Relaxed structures from a DFT study of F on O's site in a stack of amorphous HfO2 between TiN(001) electrodes with 5.2 more O per nm²

They can include metastable forms and reference structures, such as a clean host or a free molecule. Learned potentials proposed many of the starting structures, and made any amorphous part.

A periodic cell (FHf53N65O117Ti65), relaxed in r2SCAN:
301
Lattice="10.79 0 0 0 10.79 0 0.7237 -0.3621 28.615" pbc="T T T"
Ti 10.086 3.077 0.041
N 2.11 10.174 0.009
Ti 4.367 10.637 0.039
N 3.909 1.873 0.112
N 9.704 5.169 0.061
N 3.024 6.025 0.092
N 7.222 6.836 0.119
Ti 2.5 8.125 0.054
N 4.782 8.534 0.15
N 8.867 9.315 0.122
N 6.365 0.213 0.189
N 10.459 1.031 0.196
N 7.996 2.678 0.193
N 1.374 3.501 0.174
N 5.558 4.364 0.175
N 0.532 7.679 0.153
Ti 6.404 0.219 2.227
N 8.431 0.601 2.209
Ti 10.459 0.982 2.225
N 1.788 1.436 2.162
Ti 3.916 1.865 2.214
N 5.951 2.266 2.2
Ti 7.988 2.667 2.218
N 10.087 3.094 2.174
Ti 1.39 3.493 2.237
N 3.461 3.931 2.165
Ti 5.549 4.327 2.219
N 7.619 4.758 2.176
Ti 9.68 5.186 2.231
N 0.964 5.587 2.177
Ti 3.032 6.003 2.212
N 5.123 6.428 2.178
Ti 7.224 6.834 2.231
N 9.264 7.246 2.177
Ti 0.504 7.692 2.216
N 2.616 8.094 2.154
Ti 4.73 8.51 2.193
N 6.794 8.914 2.184
Ti 8.877 9.327 2.216
N 0.121 9.742 2.23
Ti 2.139 10.167 2.196
N 4.279 10.576 2.161
N 6.358 0.188 4.344
N 10.503 1.017 4.335
Ti 1.79 1.429 4.292
N 3.87 1.845 4.324
Ti 5.951 2.254 4.35
N 8.018 2.672 4.334
Ti 10.089 3.084 4.298
N 1.379 3.504 4.34
Ti 3.46 3.91 4.302
N 5.531 4.328 4.325
Ti 7.608 4.744 4.317
N 9.679 5.168 4.322
Ti 0.96 5.578 4.31
N 3.037 5.992 4.307
Ti 5.109 6.406 4.332
N 7.191 6.826 4.312
Ti 9.266 7.247 4.343
N 0.545 7.659 4.326
Ti 2.627 8.082 4.312
N 4.697 8.492 4.305
Ti 6.767 8.908 4.334
N 8.845 9.318 4.327
N 2.205 10.153 4.307
Ti 4.276 10.573 4.277
Ti 8.431 0.601 4.361
Ti 0.122 9.742 4.375
Ti 10.526 1.043 6.435
Ti 8.04 2.662 6.444
Ti 1.378 3.48 6.435
Ti 5.54 4.271 6.421
Ti 9.682 5.139 6.434
Ti 3.017 5.946 6.409
N 5.108 6.388 6.446
Ti 7.199 6.811 6.401
Ti 0.544 7.646 6.431
Ti 4.695 8.521 6.41
Ti 8.8 9.325 6.439
Ti 2.247 10.186 6.43
N 4.281 10.561 6.416
Ti 6.316 0.188 6.468
N 8.429 0.594 6.489
N 1.793 1.433 6.456
Ti 3.854 1.827 6.459
N 5.949 2.24 6.488
N 10.1 3.086 6.455
N 3.455 3.895 6.471
N 7.603 4.739 6.461
N 0.957 5.566 6.469
N 9.261 7.244 6.485
N 2.62 8.069 6.46
N 6.751 8.896 6.493
N 10.927 9.733 6.482
N 3.003 5.937 8.44
N 10.537 1.027 8.507
N 3.844 1.847 8.491
N 8.038 2.672 8.483
N 5.567 4.259 8.534
N 9.649 5.174 8.472
Ti 5.107 6.321 8.533
N 7.177 6.811 8.464
N 4.662 8.468 8.509
N 8.803 9.306 8.515
N 2.225 10.173 8.503
N 6.335 0.163 8.577
N 1.389 3.483 8.576
N 0.57 7.663 8.563
Ti 2.697 8.062 8.582
Ti 10.963 9.751 8.576
Ti 0.977 5.545 8.717
Ti 9.201 7.293 8.681
Ti 6.641 8.849 8.741
Ti 8.464 0.545 8.756
Ti 6.051 2.243 8.786
Ti 3.446 3.826 8.833
Ti 7.639 4.792 8.753
Ti 1.703 1.429 8.934
Ti 10.048 3.101 8.91
Ti 4.21 -0.078 9.095
O 4.941 5.997 10.363
O 8.684 0.638 10.516
O 0.66 5.683 10.509
O 2.725 7.883 10.501
O 11.02 9.658 10.452
O 6.252 2.34 10.606
O 9.854 3.39 10.621
O 7.62 4.921 10.604
O 9.326 7.394 10.577
O 6.371 8.453 10.616
O 4.027 0.34 10.738
O 3.721 3.534 10.659
O 1.553 1.366 10.799
Hf 0.746 7.758 11.144
Hf 5.711 4.285 11.354
Hf 4.447 7.499 11.629
Hf 9.64 5.21 11.704
Hf 7.923 8.562 11.916
Hf 0.389 0.013 12.118
Hf 7.885 1.539 12.13
Hf 3.126 2.121 12.188
O 7.058 10.519 12.291
O 1.511 9.136 12.634
O 7.055 3.324 12.703
O 5.653 6.116 12.679
O 10.883 6.642 12.661
O 9.681 9.216 12.716
O 9.818 1.396 12.849
O 3.025 6.74 12.936
O 8.357 6.658 12.877
O 4.445 9.01 12.952
O 4.545 3.698 13.076
O 2.036 3.536 13.281
O 10.022 4.109 13.269
O 1.642 1.1 13.368
O 4.312 1.107 13.572
O 6.948 8.468 13.72
Hf 5.902 10.247 13.992
Hf 3.174 5.106 14.127
Hf 9.86 7.642 14.137
Hf 10.985 2.612 14.179
Hf 2.791 8.612 14.197
O 7.059 1.292 14.364
Hf 6.72 6.476 14.351
Hf 6.095 3.187 14.518
O 7.453 4.67 14.823
O 0.913 7.653 14.925
O 4.959 5.175 15.204
Hf 3.114 1.001 15.297
O 4.308 9.861 15.281
O 1.816 10.137 15.259
O 9.906 0.948 15.479
O 8.685 6.672 15.543
O 3.299 7.08 15.521
O 9.348 9.063 15.499
O 1.879 4.907 15.672
O 1.642 2.283 15.802
O 4.674 2.462 15.931
O 6.816 10.03 15.94
O 10.206 3.542 15.972
O 6.234 7.38 16.176
Hf 8.097 0.911 16.341
Hf 10.914 10.063 16.346
O 7.353 2.872 16.425
Hf 8.725 4.759 16.439
Hf 1.514 6.895 16.722
Hf 7.956 8.365 16.983
Hf 4.643 6.413 17.065
O 3.527 0.449 17.22
Hf 1.103 3.724 17.19
O 10.728 5.664 17.319
Hf 5.064 9.835 17.299
O 0.565 8.411 17.484
Hf 5.665 2.798 17.691
O 3.971 8.239 17.7
O 8.975 10.14 17.676
O 5.837 4.817 17.848
O 6.447 0.872 17.856
O 2.805 5.737 17.933
O 0.672 0.307 17.962
F 9.169 1.858 18.032
O 8.278 6.752 18.172
O 8.496 4.426 18.385
O 6.539 8.924 18.448
O 1.928 2.471 18.574
Hf 2.554 0.543 18.98
Hf 9.968 6.111 19.217
O 4.59 2.112 19.264
O 10.839 4.026 19.301
O 5.013 6.545 19.366
O 4.578 10.291 19.41
Hf 10.114 10.488 19.414
O 6.886 2.954 19.638
Hf 6.907 5.484 19.593
Hf 8.957 2.938 19.849
O 9.73 8.334 19.841
Hf 6.321 0.721 19.946
O 1.069 6.675 19.866
Hf 3.039 6.172 20.034
O 1.343 9.945 19.978
O 3.038 4.179 20.175
O 8.374 0.773 20.279
Hf 5.32 8.45 20.258
O 10.642 1.574 20.382
O 7.246 7.317 20.547
Hf 1.366 3.001 20.622
O 8.763 5.091 20.637
O 2.678 1.366 20.832
O 3.158 8.087 20.801
Hf 4.546 3.116 21.039
Hf 0.883 8.36 21.082
O 6.511 9.836 21.223
O 5.766 4.736 21.343
O 10.142 9.877 21.571
O 5.594 1.502 21.711
Hf 8.562 8.332 21.728
O 9.001 2.932 21.942
O 0.648 4.364 21.997
O 10.093 7.058 21.965
O 3.04 5.966 22.136
O 5.324 7.495 22.148
Hf 9.619 0.984 22.334
O 3.989 10.037 22.42
O 3.052 3.03 22.506
Hf 9.553 5.001 22.657
Hf 2.795 0.83 22.851
O 0.745 1.412 22.931
O 1.482 8.396 23.032
O 8.158 10.376 22.999
Hf 5.915 -0.059 23.141
O 7.906 6.305 23.074
Hf 3.558 7.892 23.078
Hf 6.055 5.732 23.166
Hf 2.091 4.761 23.469
O 4.282 1.225 24.179
O 10.964 5.75 24.177
O 6.806 1.393 24.294
O 6.545 3.987 24.273
O 9.356 3.921 24.395
O 3.975 4.505 24.394
O 1.927 -0.012 24.539
O 9.503 1.175 24.511
O 9.665 8.724 24.453
O 6.576 9.338 24.518
O 2.481 6.613 24.61
O 5.048 6.821 24.55
O 4.028 9.068 24.704
O 1.262 3.361 24.803
Hf 11.309 7.705 24.78
Hf 5.034 2.87 25.053
Hf 8.427 10.108 25.135
Hf 0.68 1.489 25.191
Hf 8.037 2.638 25.281
Hf 10.56 4.623 25.969
Hf 5.608 8.283 25.977
Hf 3.725 5.748 26.079
Hf 2.976 9.937 26.121
O 1.265 8.825 26.345
O 6.334 2.562 26.566
O 10.233 6.668 26.555
O 10.198 -0.321 26.703
O 8.096 0.92 26.685
O 2.245 1.032 26.738
O 4.107 3.74 26.733
O 8.546 4.236 26.721
O 1.742 5.214 26.74
O 7.561 8.743 26.711
O 10.643 2.65 26.757
O 5.716 6.229 26.786
O 3.624 7.773 26.815
O 4.96 10.137 26.792
Ti 11.363 9.51 28.06
Ti 9.126 0.332 28.198
Ti 6.742 1.882 28.241
Ti 10.036 6.845 28.382
Ti 8.311 4.403 28.522
Ti 2.467 1.111 28.593
Ti 4.206 3.534 28.582
Ti 1.706 5.186 28.597
Ti 5.902 6.074 28.586
Ti 7.56 8.558 28.551

A periodic cell (FHf53N65O117Ti65), relaxed in HSE06:
301
Lattice="10.79 0 0 0 10.79 0 0.7237 -0.3621 28.615" pbc="T T T"
Ti 1.724 1.535 0.024
Ti 3.438 3.953 0.032
Ti 0.941 5.571 0.022
Ti 5.166 6.507 0.018
Ti 10.082 3.123 0.092
N 9.666 5.213 0.116
N 2.983 6.073 0.146
N 7.195 6.879 0.148
Ti 2.45 8.138 0.093
N 8.844 9.364 0.15
N 2.094 10.203 0.067
Ti 4.336 10.647 0.063
N 6.328 0.268 0.226
N 3.876 1.913 0.165
N 7.963 2.732 0.248
N 1.354 3.538 0.22
N 5.531 4.413 0.214
N 0.517 7.696 0.204
N 4.748 8.582 0.196
N 10.442 1.089 0.259
N 8.403 0.661 2.218
N 1.763 1.483 2.198
Ti 3.932 1.901 2.246
N 5.925 2.321 2.195
N 10.066 3.156 2.214
N 3.431 3.985 2.183
Ti 5.503 4.345 2.244
N 7.593 4.818 2.203
N 0.938 5.635 2.201
N 5.095 6.492 2.204
N 9.231 7.297 2.191
Ti 0.46 7.754 2.244
N 2.583 8.154 2.174
Ti 4.705 8.596 2.237
N 6.767 8.97 2.205
Ti 8.869 9.361 2.247
N 0.086 9.802 2.241
Ti 2.084 10.203 2.229
N 4.253 10.628 2.183
Ti 6.393 0.316 2.262
Ti 10.404 1.021 2.266
Ti 7.92 2.747 2.259
Ti 1.398 3.543 2.288
Ti 9.675 5.266 2.272
Ti 2.975 6.078 2.253
Ti 7.216 6.865 2.265
N 6.328 0.25 4.35
N 10.477 1.08 4.35
Ti 1.731 1.526 4.32
N 3.839 1.915 4.332
N 7.994 2.733 4.349
Ti 10.076 3.113 4.327
Ti 3.419 3.998 4.309
N 5.512 4.401 4.333
Ti 7.593 4.828 4.338
N 9.644 5.231 4.335
Ti 0.916 5.604 4.315
N 3.014 6.054 4.317
Ti 5.115 6.51 4.335
N 7.167 6.898 4.313
N 0.516 7.726 4.341
Ti 2.645 8.128 4.319
N 4.666 8.56 4.316
Ti 6.7 8.959 4.341
N 8.815 9.394 4.339
N 2.18 10.218 4.313
Ti 4.234 10.608 4.297
Ti 8.432 0.662 4.37
Ti 5.931 2.315 4.359
N 1.35 3.577 4.352
Ti 9.199 7.333 4.365
Ti 0.114 9.854 4.381
Ti 10.459 1.095 6.431
Ti 3.873 1.89 6.439
Ti 7.961 2.741 6.441
Ti 1.39 3.564 6.409
Ti 5.481 4.306 6.404
Ti 9.695 5.238 6.418
Ti 2.954 6.051 6.385
N 5.086 6.47 6.428
Ti 7.199 6.873 6.372
Ti 0.51 7.744 6.435
Ti 4.654 8.633 6.383
Ti 8.809 9.396 6.432
Ti 2.184 10.244 6.412
N 4.255 10.634 6.438
Ti 6.318 0.301 6.455
N 8.401 0.673 6.495
N 1.766 1.51 6.475
N 5.917 2.314 6.504
N 10.074 3.161 6.451
N 3.427 3.977 6.466
N 7.58 4.813 6.466
N 0.935 5.645 6.465
N 9.234 7.324 6.491
N 2.597 8.151 6.457
N 6.732 8.973 6.479
N 10.894 9.821 6.501
N 9.632 5.252 8.445
N 2.98 6.039 8.415
N 7.169 6.888 8.435
N 6.312 0.259 8.544
N 10.508 1.103 8.503
N 3.831 1.925 8.473
N 7.972 2.75 8.481
N 1.372 3.591 8.525
N 5.545 4.363 8.494
Ti 5.125 6.446 8.472
N 0.534 7.77 8.515
N 4.631 8.559 8.488
N 8.784 9.391 8.519
N 2.198 10.24 8.471
Ti 7.624 4.841 8.644
Ti 9.155 7.381 8.612
Ti 2.669 8.12 8.578
Ti 10.966 9.882 8.63
Ti 0.941 5.613 8.694
Ti 6.634 8.917 8.737
Ti 8.415 0.648 8.781
Ti 1.755 1.555 8.787
Ti 5.938 2.318 8.789
Ti 10.064 3.151 8.834
Ti 3.406 3.982 8.802
Ti 4.21 -0.074 8.962
O 5.014 6.168 10.314
O 8.603 0.813 10.508
O 9.97 3.438 10.529
O 7.616 4.914 10.541
O 0.666 5.812 10.456
O 9.309 7.37 10.53
O 2.649 7.988 10.461
O 0.266 9.816 10.497
O 5.708 2.449 10.574
O 3.679 3.851 10.592
O 6.369 8.53 10.562
O 4.151 0.228 10.656
O 1.873 1.508 10.673
Hf 5.732 4.457 11.235
Hf 0.638 7.863 11.222
Hf 9.629 5.246 11.539
Hf 4.368 7.625 11.552
Hf 3.753 2.031 11.871
Hf 7.92 8.393 11.888
Hf 1.012 0.224 12.037
Hf 8.441 1.258 12.436
O 7.326 10.344 12.362
O 7.345 2.849 12.578
O 1.581 9.139 12.618
O 5.461 6.094 12.703
O 10.881 6.595 12.665
O 9.686 8.922 12.673
O 8.299 6.47 12.805
O 2.984 6.837 12.838
O 10.432 1.341 12.94
O 2.409 3.501 13.004
O 4.873 3.634 12.969
O 4.508 9.019 12.961
O 2.557 0.888 13.139
O 10.039 4.185 13.135
O 4.978 1.133 13.561
O 6.974 8.26 13.721
Hf 3.401 5.163 13.866
Hf 6.075 10.089 13.98
Hf 0.709 3.35 14.086
Hf 9.75 7.479 14.106
Hf 2.797 8.611 14.215
Hf 6.302 2.76 14.348
O 7.5 1.006 14.448
Hf 6.655 6.289 14.403
O 7.385 4.45 14.74
O 1.633 4.971 14.956
O 0.795 7.822 14.959
Hf 3.367 0.928 15.146
O 4.907 5.239 15.218
O 4.376 9.858 15.238
O 1.869 10.147 15.227
O 8.585 6.463 15.535
O 3.204 7.034 15.479
O 9.252 8.907 15.525
O 1.768 2.138 15.562
O 10.226 3.344 15.839
O 10.085 0.707 15.911
O 4.819 2.358 15.858
O 6.814 9.886 15.991
O 6.228 7.279 16.193
Hf 11.007 9.582 16.28
Hf 8.141 0.655 16.44
O 7.451 2.661 16.43
Hf 8.733 4.524 16.371
Hf 1.39 6.506 16.529
Hf 0.489 2.013 17.062
Hf 4.573 6.383 17.057
Hf 7.895 8.202 17.068
O 3.526 0.417 17.196
O 10.513 5.539 17.201
Hf 5.07 9.808 17.302
O 0.669 8.083 17.512
Hf 5.726 2.744 17.665
O 4.032 8.226 17.674
O 8.98 9.941 17.771
O 0.747 0.094 17.872
O 6.484 0.769 17.876
O 5.792 4.75 17.851
O 2.745 5.814 17.875
F 9.362 1.778 18.115
O 8.459 4.3 18.349
O 8.205 6.669 18.322
O 6.508 8.848 18.487
O 1.738 2.223 18.635
Hf 2.639 0.404 19.04
Hf 9.978 5.848 19.122
O 4.563 2.044 19.207
O 4.939 6.474 19.385
O 4.563 10.23 19.433
O 10.687 3.918 19.494
Hf 10.105 10.404 19.466
O 6.855 2.821 19.621
Hf 6.879 5.484 19.592
O 9.685 8.371 19.898
Hf 6.303 0.654 19.957
Hf 8.888 2.89 19.973
Hf 2.938 6.099 20.017
O 0.94 6.539 19.998
O 1.318 9.87 19.99
O 2.944 4.098 20.138
O 8.346 0.673 20.271
Hf 5.267 8.352 20.284
O 10.581 1.498 20.467
O 7.153 7.287 20.605
Hf 1.299 2.935 20.669
O 8.659 5.03 20.659
O 3.074 8.008 20.799
O 2.693 1.313 20.864
Hf 4.465 3.027 21.005
Hf 0.809 8.284 21.122
O 6.465 9.763 21.249
O 5.665 4.634 21.342
Hf 8.498 8.443 21.648
O 10.165 9.875 21.606
O 5.564 1.441 21.712
O 8.919 2.859 22.018
O 0.583 4.295 22.071
O 2.978 5.909 22.15
O 9.906 7.113 22.12
O 5.228 7.399 22.175
Hf 9.618 0.94 22.4
O 2.999 2.996 22.518
O 3.94 9.984 22.461
Hf 9.454 4.998 22.716
Hf 2.768 0.804 22.895
O 0.735 1.386 22.983
O 8.152 10.299 22.974
Hf 5.88 -0.116 23.149
Hf 3.492 7.851 23.118
O 1.421 8.358 23.062
Hf 5.876 5.599 23.187
O 7.737 6.001 23.193
Hf 2.02 4.73 23.487
O 4.299 1.208 24.174
O 10.887 5.746 24.224
O 6.438 3.789 24.309
O 6.889 1.14 24.42
O 3.941 4.492 24.425
O 9.307 3.885 24.456
O 6.538 9.246 24.492
O 1.917 0.008 24.611
O 9.488 1.16 24.557
O 2.415 6.589 24.64
O 4.972 6.791 24.596
O 9.646 8.817 24.62
Hf 11.223 7.718 24.827
O 3.966 9.043 24.753
O 1.227 3.353 24.865
Hf 4.904 2.843 25.16
Hf 8.305 10.167 25.17
Hf 0.64 1.478 25.264
Hf 7.956 2.619 25.311
Hf 10.51 4.619 26.006
Hf 5.561 8.277 25.987
Hf 3.667 5.771 26.112
Hf 2.934 9.922 26.181
O 1.205 8.848 26.406
O 6.256 2.514 26.619
O 10.182 6.672 26.614
O 10.215 -0.218 26.798
O 2.243 1.043 26.803
O 8.095 0.973 26.768
O 10.646 2.678 26.835
O 4.046 3.789 26.802
O 8.5 4.224 26.776
O 1.691 5.234 26.799
O 5.667 6.267 26.843
O 7.488 8.812 26.759
O 4.922 10.141 26.831
O 3.571 7.786 26.867
Ti 11.301 9.595 28.09
Ti 9.101 0.401 28.28
Ti 6.714 1.905 28.299
Ti 9.989 6.874 28.415
Ti 8.285 4.435 28.557
Ti 7.52 8.618 28.585
